Relaxed surfaces of MnCo6Al5 (Cmmm)

Miller indices refer to the conventional cell with roughly a = 4.0 Å, b = 12.1 Å, c = 5.7 Å. A slab's termination, or an adsorbate's site, needn't be the most stable one. Unless it was free, the lattice is the bulk crystal's, which may come from another functional.

A (100) slab (50 Al, 60 Co and 10 Mn atoms), relaxed in r2SCAN:
120
Lattice="11.2081 0 0 0 12.1239 0 0 0 22.3535" pbc="T T F"
Al 2.802 0 7.082
Al 8.406 0 7.082
Co 1.4 2.055 7.13
Co 4.204 2.055 7.13
Co 7.004 2.055 7.13
Co 9.808 2.055 7.13
Al 2.802 4.062 7.106
Al 8.406 4.062 7.106
Al 2.802 8.062 7.106
Al 8.406 8.062 7.106
Co 1.4 10.069 7.13
Co 4.204 10.069 7.13
Co 7.004 10.069 7.13
Co 9.808 10.069 7.13
Mn 0 0 7.152
Mn 5.604 0 7.152
Al 0 4.072 7.172
Al 5.604 4.072 7.172
Co 1.409 6.062 7.183
Co 4.195 6.062 7.183
Co 7.013 6.062 7.183
Co 9.799 6.062 7.183
Al 0 8.052 7.172
Al 5.604 8.052 7.172
Al 0 2.007 9.145
Al 2.802 2.033 9.145
Al 5.604 2.007 9.145
Al 8.406 2.033 9.145
Mn 0 6.062 9.143
Mn 5.604 6.062 9.143
Al 0 10.117 9.145
Al 2.802 10.091 9.145
Al 5.604 10.117 9.145
Al 8.406 10.091 9.145
Co 1.422 0 9.162
Co 4.182 0 9.162
Co 7.026 0 9.162
Co 9.786 0 9.162
Co 1.404 4.047 9.184
Co 4.2 4.047 9.184
Co 7.009 4.047 9.184
Co 9.804 4.047 9.184
Al 2.802 6.062 9.16
Al 8.406 6.062 9.16
Co 1.404 8.076 9.184
Co 4.2 8.076 9.184
Co 7.009 8.076 9.184
Co 9.804 8.076 9.184
Mn 0 0 11.177
Al 2.802 0 11.177
Mn 5.604 0 11.177
Al 8.406 0 11.177
Co 1.4 2.033 11.177
Co 4.204 2.033 11.177
Co 7.004 2.033 11.177
Co 9.808 2.033 11.177
Al 2.802 4.04 11.177
Al 8.406 4.04 11.177
Al 0 4.066 11.177
Al 5.604 4.066 11.177
Co 1.405 6.062 11.177
Co 4.199 6.062 11.177
Co 7.009 6.062 11.177
Co 9.803 6.062 11.177
Al 0 8.058 11.177
Al 2.802 8.084 11.177
Al 5.604 8.058 11.177
Al 8.406 8.084 11.177
Co 1.4 10.091 11.177
Co 4.204 10.091 11.177
Co 7.004 10.091 11.177
Co 9.808 10.091 11.177
Co 1.422 0 13.192
Co 4.182 0 13.192
Co 7.026 0 13.192
Co 9.786 0 13.192
Al 0 2.007 13.209
Al 2.802 2.033 13.208
Al 5.604 2.007 13.209
Al 8.406 2.033 13.208
Co 1.404 4.047 13.17
Co 4.2 4.047 13.17
Co 7.009 4.047 13.17
Co 9.804 4.047 13.17
Mn 0 6.062 13.21
Al 2.802 6.062 13.194
Mn 5.604 6.062 13.21
Al 8.406 6.062 13.194
Co 1.404 8.076 13.17
Co 4.2 8.076 13.17
Co 7.009 8.076 13.17
Co 9.804 8.076 13.17
Al 0 10.117 13.209
Al 2.802 10.091 13.208
Al 5.604 10.117 13.209
Al 8.406 10.091 13.208
Mn 0 0 15.201
Mn 5.604 0 15.201
Co 1.4 2.055 15.223
Co 4.204 2.055 15.223
Co 7.004 2.055 15.223
Co 9.808 2.055 15.223
Al 0 4.072 15.182
Al 2.802 4.062 15.248
Al 5.604 4.072 15.182
Al 8.406 4.062 15.248
Co 1.409 6.062 15.17
Co 4.195 6.062 15.17
Co 7.013 6.062 15.17
Co 9.799 6.062 15.17
Al 0 8.052 15.182
Al 2.802 8.062 15.248
Al 5.604 8.052 15.182
Al 8.406 8.062 15.248
Co 1.4 10.069 15.223
Co 4.204 10.069 15.223
Co 7.004 10.069 15.223
Co 9.808 10.069 15.223
Al 2.802 0 15.271
Al 8.406 0 15.271

A (100) slab with C added as an adsorbate (50 Al, 1 C, 60 Co and 10 Mn atoms, net moment 1.2 μB), relaxed in r2SCAN with the first 72 atoms held:
121
Lattice="11.2081 0 0 0 12.1239 0 0 0 22.3535" pbc="T T F"
Al 2.802 0 5.832
Al 8.406 0 5.832
Mn 0 0 5.902
Mn 5.604 0 5.902
Co 1.4 2.055 5.88
Co 4.204 2.055 5.88
Co 7.004 2.055 5.88
Co 9.808 2.055 5.88
Al 0 4.072 5.922
Al 2.802 4.062 5.856
Al 5.604 4.072 5.922
Al 8.406 4.062 5.856
Co 1.409 6.062 5.933
Co 4.195 6.062 5.933
Co 7.013 6.062 5.933
Co 9.799 6.062 5.933
Al 0 8.052 5.922
Al 2.802 8.062 5.856
Al 5.604 8.052 5.922
Al 8.406 8.062 5.856
Co 1.4 10.069 5.88
Co 4.204 10.069 5.88
Co 7.004 10.069 5.88
Co 9.808 10.069 5.88
Co 1.422 0 7.912
Co 4.182 0 7.912
Co 7.026 0 7.912
Co 9.786 0 7.912
Al 0 2.007 7.895
Al 2.802 2.033 7.895
Al 5.604 2.007 7.895
Al 8.406 2.033 7.895
Co 1.404 4.047 7.934
Co 4.2 4.047 7.934
Co 7.009 4.047 7.934
Co 9.804 4.047 7.934
Mn 0 6.062 7.893
Al 2.802 6.062 7.91
Mn 5.604 6.062 7.893
Al 8.406 6.062 7.91
Co 1.404 8.076 7.934
Co 4.2 8.076 7.934
Co 7.009 8.076 7.934
Co 9.804 8.076 7.934
Al 0 10.117 7.895
Al 2.802 10.091 7.895
Al 5.604 10.117 7.895
Al 8.406 10.091 7.895
Mn 0 0 9.927
Al 2.802 0 9.927
Mn 5.604 0 9.927
Al 8.406 0 9.927
Co 1.4 2.033 9.927
Co 4.204 2.033 9.927
Co 7.004 2.033 9.927
Co 9.808 2.033 9.927
Al 2.802 4.04 9.927
Al 8.406 4.04 9.927
Al 0 4.066 9.927
Al 5.604 4.066 9.927
Co 1.405 6.062 9.927
Co 4.199 6.062 9.927
Co 7.009 6.062 9.927
Co 9.803 6.062 9.927
Al 0 8.058 9.927
Al 2.802 8.084 9.927
Al 5.604 8.058 9.927
Al 8.406 8.084 9.927
Co 1.4 10.091 9.927
Co 4.204 10.091 9.927
Co 7.004 10.091 9.927
Co 9.808 10.091 9.927
Al 2.766 2.031 11.906
Al 5.604 2.002 11.883
Al 8.442 2.031 11.906
Co 1.402 4.052 11.923
Co 9.806 4.052 11.923
Al 2.805 6.059 11.947
Al 8.403 6.059 11.947
Co 1.404 8.075 11.921
Co 4.198 8.081 11.922
Co 7.01 8.081 11.922
Co 9.804 8.075 11.921
Co 1.419 12.12 11.94
Co 9.789 12.12 11.94
Co 4.185 0.014 11.976
Co 7.023 0.014 11.976
Al 0 2.009 11.96
Co 4.203 4.025 11.958
Co 7.005 4.025 11.958
Mn 0 6.064 11.958
Mn 5.604 6.064 11.965
Al 0 10.115 11.959
Al 2.799 10.092 11.957
Al 5.604 10.123 11.972
Al 8.409 10.092 11.957
Co 4.201 2.06 13.915
Co 7.007 2.06 13.915
Al 0 4.065 13.946
Co 1.402 6.057 13.918
Co 4.189 6.085 13.938
Co 7.019 6.085 13.938
Co 9.806 6.057 13.918
Al 0 8.054 13.936
Al 5.604 8.067 13.936
Mn 0 0.016 13.961
Al 2.794 0.001 14.024
Al 8.414 0.001 14.024
Co 1.423 2.066 13.955
Co 9.785 2.066 13.955
Al 2.804 4.079 14.016
Al 5.604 4.1 13.99
Al 8.404 4.079 14.016
Al 2.78 8.062 14.003
Al 8.428 8.062 14.003
Co 1.397 10.077 13.972
Co 4.183 10.06 13.984
Co 7.025 10.06 13.984
Co 9.811 10.077 13.971
Mn 5.604 12.084 14.066
C 5.604 1.972 14.897
